Relaxed surfaces of Rb3Ni2Se4 (C2)

Miller indices refer to the conventional cell with roughly a = 8.4 Å, b = 10.2 Å, c = 7.1 Å, beta = 115.2°. A slab's termination, or an adsorbate's site, needn't be the most stable one. Unless it was free, the lattice is the bulk crystal's, which may come from another functional.

A (110) slab (4 Ni, 6 Rb and 8 Se atoms, net moment 2 μB), relaxed in RPBE with the first 7 atoms held:
18
Lattice="6.9012 0 0 -1.8702 7.0021 0 0 0 26.3547" pbc="T T F"
Se 0.947 0.231 11.128
Se -0.142 3.731 11.191
Rb 2.586 6.349 11.791
Rb 3.214 2.766 12.027
Rb -0.723 5.465 14.328
Se 2.762 4.575 15.01
Se 3.608 1.01 15.134
Rb 2.547 0.669 7.913
Se 4.169 6.787 8.646
Se 5.002 3.232 8.784
Ni 6.423 1.758 9.933
Ni 5.478 5.237 9.91
Ni 4.025 3.001 16.353
Ni 3.093 6.516 16.371
Se 4.4 4.973 17.644
Se 5.191 1.444 17.738
Rb 0.849 3.856 17.71
Rb 1.792 0.44 18.109

A (110) slab with OH added as an adsorbate (1 H, 4 Ni, 1 O, 6 Rb and 8 Se atoms, net moment 0.9 μB), relaxed in RPBE with the first 9 atoms held:
20
Lattice="6.9012 0 0 -1.8702 7.0021 0 0 0 26.3547" pbc="T T F"
Rb 1.792 0.44 6.995
Se 5.191 1.444 7.366
Rb 0.849 3.856 7.395
Se 4.4 4.973 7.46
Ni 3.093 6.516 8.734
Ni 4.025 3.001 8.752
Se 3.608 1.01 9.971
Se 2.762 4.575 10.095
Rb -0.723 5.465 10.777
Rb 2.543 6.42 13.145
Rb 3.341 2.846 13.18
Se 0.862 0.329 13.837
Se 0.051 3.863 14.001
Ni -0.466 1.827 15.126
Ni -1.386 5.376 15.135
Se 4.034 6.828 16.283
Se 5.65 3.523 16.503
Rb 2.439 0.638 17.214
H 3.477 4.011 17.332
O 3.885 3.125 17.354

A (110) slab with O2H added as an adsorbate (1 H, 4 Ni, 2 O, 6 Rb and 8 Se atoms, net moment 3 μB), relaxed in RPBE with the first 9 atoms held:
21
Lattice="6.9012 0 0 -1.8702 7.0021 0 0 0 26.3547" pbc="T T F"
Rb 1.792 0.44 6.995
Se 5.191 1.444 7.366
Rb 0.849 3.856 7.395
Se 4.4 4.973 7.46
Ni 3.093 6.516 8.734
Ni 4.025 3.001 8.752
Se 3.608 1.01 9.971
Se 2.762 4.575 10.095
Rb -0.723 5.465 10.777
Rb 4.617 0.22 13.163
Se -0.503 3.456 13.985
Se 1.107 0.17 14.103
Rb 2.924 3.57 14.994
Ni -0.06 1.694 15.512
Ni -0.607 5.266 15.62
O 1.306 5.553 16.132
Se 5.882 3.251 17.004
Se -1.713 6.905 16.977
O 1.758 4.803 17.359
H 0.963 4.216 17.502
Rb 3.622 0.555 18

A (110) slab with O2H added as an adsorbate (1 H, 4 Ni, 2 O, 6 Rb and 8 Se atoms, net moment 1 μB), relaxed in RPBE with the first 9 atoms held:
21
Lattice="6.9012 0 0 -1.8702 7.0021 0 0 0 26.3547" pbc="T T F"
Rb 2.547 0.669 6.663
Se 4.169 6.787 7.396
Se 5.002 3.232 7.534
Ni 6.423 1.758 8.683
Ni 5.478 5.237 8.66
Se 0.947 0.231 9.878
Se -0.142 3.731 9.941
Rb 2.586 6.349 10.541
Rb 3.214 2.766 10.777
Rb -0.768 5.424 12.94
Se 2.703 4.569 13.765
Se 3.542 1.011 13.853
Rb 0.282 1.926 14.084
Ni 3.976 3.047 15.07
Ni 3.044 6.516 15.081
Se 4.561 5.063 16.226
Se 4.709 1.361 16.449
O -0.3 1.914 17.087
Rb 1.243 4.408 17.432
H 0.284 0.219 17.764
O 0.167 1.087 18.211

A (110) slab (4 Ni, 6 Rb and 8 Se atoms, net moment 2 μB), relaxed in RPBE with the first 9 atoms held:
18
Lattice="6.9012 0 0 -1.8702 7.0021 0 0 0 26.3547" pbc="T T F"
Rb 2.547 0.669 6.663
Se 4.169 6.787 7.396
Se 5.002 3.232 7.534
Ni 6.423 1.758 8.683
Ni 5.478 5.237 8.66
Se 0.947 0.231 9.878
Se -0.142 3.731 9.941
Rb 2.586 6.349 10.541
Rb 3.214 2.766 10.777
Rb -0.76 5.413 13.017
Se 3.756 1.046 13.797
Se 2.771 4.567 13.771
Rb 0.53 1.971 14.745
Ni 3.903 2.982 15.182
Ni 2.999 6.49 15.168
Se 4.279 4.955 16.471
Se 4.771 1.344 16.675
Rb 0.868 5.589 17.574
